Relaxed point defects in Cd2SnSiP4 (I-4)

Each is one defect in a periodic cell, named by the atoms that it adds and removes. Nearby atoms may have rearranged, and its site needn't be the most stable one. Unless it was free, the lattice is the bulk crystal's, which may come from another functional.

Cr in place of one Si atom (Cd12CrP24Si5Sn6, charge -4, atomic moments summing to 3.1 μB), relaxed in r2SCAN:
48
Lattice="2.905 -8.7151 -5.5242 2.905 8.7151 -5.5242 8.7151 -2.905 5.5242" pbc="T T T"
Cd 5.899 -2.962 -8.351
Si 8.701 -0.027 -8.29
Cd 5.732 2.923 -8.198
P 4.287 -4.518 -7.004
P 7.467 -1.397 -7.011
P 4.25 1.205 -6.94
Sn 5.68 5.856 -5.557
Sn 5.767 -5.917 -5.488
Cd 2.927 -2.958 -5.467
Cd 14.481 -2.878 -5.522
Sn 5.934 -0.057 -5.536
Sn 11.561 -0.101 -5.534
Cd 8.816 -2.924 -5.427
P 7.16 1.541 -4.156
P 4.468 4.242 -4.181
P 7.053 -4.236 -4.058
P 4.528 -1.555 -4.032
P 4.415 -7.405 -3.949
P 12.958 -4.222 -3.947
P 10.268 -1.616 -3.799
Cd 8.748 -5.813 -2.845
Si 5.786 -2.914 -2.758
Cd 8.614 0.041 -2.78
Cr 5.831 2.918 -2.772
Si 11.605 -2.951 -2.687
Cd 2.94 0.078 -2.735
Cd 8.73 5.807 -2.684
P 10.382 -9.976 -1.57
P 7.164 -7.415 -1.594
P 1.273 -1.517 -1.57
P 10.233 1.677 -1.564
P 4.441 -4.155 -1.457
P 7.098 -1.607 -1.453
P 10.289 -4.269 -1.426
P 4.442 1.59 -1.388
P 7.212 4.264 -1.398
Cd 11.627 0.081 -0.154
Cd 5.817 -5.866 -0.09
Sn 8.72 -2.886 -0.012
Sn 8.768 3.009 0.003
Cd 5.751 0.013 0.062
P 7.389 -4.469 1.416
P 10.092 -1.284 1.378
P 7.508 1.327 1.432
P 9.963 -7.145 1.489
P 4.16 -1.374 1.496
Si 8.692 -5.772 2.71
Si 8.802 -0.003 2.711

Cr in place of one Si atom (Cd12CrP24Si5Sn6, charge -3, atomic moments summing to 3.6 μB), relaxed in r2SCAN:
48
Lattice="2.905 -8.7151 -5.5242 2.905 8.7151 -5.5242 8.7151 -2.905 5.5242" pbc="T T T"
Cd 5.814 -0.014 -11.013
Cd 5.891 -2.974 -8.343
Si 8.722 -0.071 -8.28
Cd 5.761 2.917 -8.19
P 4.264 -4.522 -6.983
P 7.441 -1.395 -7.011
P 4.225 1.256 -6.932
Sn 5.693 5.833 -5.551
Sn 5.777 -5.921 -5.487
Cd 2.927 -2.892 -5.527
Cd 8.79 -2.937 -5.458
Sn 5.916 -0.034 -5.545
P 7.151 1.532 -4.15
P 4.466 4.239 -4.175
P 7.057 -4.245 -4.051
P 12.967 -4.24 -3.95
P 10.375 -1.553 -3.991
P 4.523 -1.546 -4.049
P 4.46 -7.415 -3.923
Cd 8.66 0.014 -2.855
Cd 8.737 -5.806 -2.828
Si 5.789 -2.903 -2.771
Cr 5.812 2.9 -2.778
Si 11.655 -2.902 -2.741
Cd 2.935 0.063 -2.728
Cd 8.711 5.778 -2.67
P 1.283 -1.55 -1.571
P 10.218 1.648 -1.557
P 10.331 -9.998 -1.476
P 7.189 -7.456 -1.534
P 4.459 -4.154 -1.463
P 10.28 -4.187 -1.486
P 7.126 -1.594 -1.49
P 4.431 1.58 -1.394
P 7.187 4.23 -1.399
Cd 5.805 -5.864 -0.065
Cd 11.566 0.079 -0.077
Sn 8.734 -8.721 -0.005
Sn 8.698 -2.876 -0.009
Cd 5.757 -0.001 0.032
Sn 8.749 2.998 0.006
P 7.388 -4.473 1.426
P 7.47 1.332 1.448
P 10.008 -7.122 1.48
P 4.185 -1.393 1.488
P 10.017 -1.3 1.456
Si 8.669 -5.788 2.726
Si 8.74 0.023 2.76

Cr in place of one Si atom (Cd12CrP24Si5Sn6, charge -1, atomic moments summing to 2.5 μB), relaxed in r2SCAN:
48
Lattice="2.905 -8.7151 -5.5242 2.905 8.7151 -5.5242 8.7151 -2.905 5.5242" pbc="T T T"
Cd 5.81 0.006 -11.027
Cd 5.865 -2.94 -8.309
Si 8.717 -0.007 -8.284
Cd 5.783 2.913 -8.23
P 4.253 -4.508 -7.011
P 7.411 -1.318 -7.007
P 4.225 1.271 -6.969
Sn 5.783 -5.873 -5.536
Cd 8.752 -2.928 -5.523
Sn 5.843 -0.023 -5.519
Cd 2.902 2.935 -5.52
Cd 8.693 2.875 -5.522
Sn 5.778 5.812 -5.513
P 7.087 -4.259 -4.077
P 4.511 -1.591 -4.057
P 7.084 1.558 -4.059
P 4.546 4.21 -4.065
P 4.486 -7.381 -3.993
P 12.952 -4.239 -4.001
P 10.341 -1.576 -4.034
Cd 8.724 -5.809 -2.797
Si 5.8 -2.928 -2.785
Si 11.634 -2.91 -2.751
Cd 2.836 -0.068 -2.765
Cd 8.69 0.003 -2.803
Si 11.592 2.895 -2.769
Cr 5.828 2.901 -2.65
P 10.337 -9.959 -1.466
P 7.156 -7.419 -1.49
P 4.474 -4.186 -1.468
P 10.283 -4.197 -1.485
P 1.282 -1.628 -1.474
P 7.127 -1.619 -1.501
P 4.354 1.521 -1.514
P 10.262 1.604 -1.498
P 7.276 4.301 -1.498
Sn 8.716 -8.712 -0.001
Cd 11.616 -5.821 -0.006
Sn 8.701 -2.898 -0.016
Cd 5.784 0.014 -0.031
Sn 8.75 2.968 -0.015
P 7.441 1.349 1.43
P 10 -7.139 1.487
P 7.412 -4.479 1.463
P 4.196 -1.318 1.474
P 10.003 -1.327 1.466
Si 8.73 0.032 2.737
Cd 5.886 -2.821 2.772

Cr in place of one Si atom (Cd12CrP24Si5Sn6, charge +1, atomic moments summing to 1.2 μB), loosely relaxed in r2SCAN:
48
Lattice="2.905 -8.7151 -5.5242 2.905 8.7151 -5.5242 8.7151 -2.905 5.5242" pbc="T T T"
Cd 5.766 -2.911 -8.288
Si 8.707 0.003 -8.288
Cd 5.796 2.903 -8.264
P 4.231 -4.521 -7.001
P 7.393 -1.329 -7.04
P 4.232 1.29 -6.976
Cd 2.906 -8.706 -5.516
Sn 5.785 -5.821 -5.514
Cd 8.726 -2.901 -5.526
Sn 5.823 -0.052 -5.542
Cd 8.732 2.891 -5.519
P 7.113 -4.244 -4.062
P 10.344 -1.588 -4.053
P 4.536 4.253 -4.051
P 4.5 -7.383 -4.026
P 12.917 -4.22 -4.04
P 4.529 -1.6 -4.042
P 7.074 1.538 -4.041
Cd 8.711 -5.816 -2.772
Si 5.825 -2.929 -2.764
Cd 2.915 -0.038 -2.774
Cd 8.762 -0.017 -2.761
Cr 5.8 2.897 -2.789
Si 11.619 -2.912 -2.739
P 10.301 -9.99 -1.469
P 7.142 -7.427 -1.476
P 4.481 -4.208 -1.471
P 10.28 -4.206 -1.477
P 1.32 -1.595 -1.48
P 7.147 -1.609 -1.493
P 4.479 1.64 -1.489
P 10.29 1.631 -1.49
P 7.147 4.179 -1.529
Sn 8.722 -8.707 0.002
Cd 11.611 -5.811 0.005
Sn 2.901 -2.884 -0.024
Sn 8.717 -2.903 0.002
Cd 5.814 -0.023 0.002
Cd 11.586 0 0.003
Sn 8.724 2.93 -0.003
P 10.011 -7.139 1.491
P 7.413 -4.472 1.487
P 4.187 -1.319 1.473
P 10.012 -1.333 1.499
P 7.424 1.34 1.454
Si 8.722 -5.801 2.753
Cd 5.83 -2.847 2.751
Si 8.71 0.005 2.754
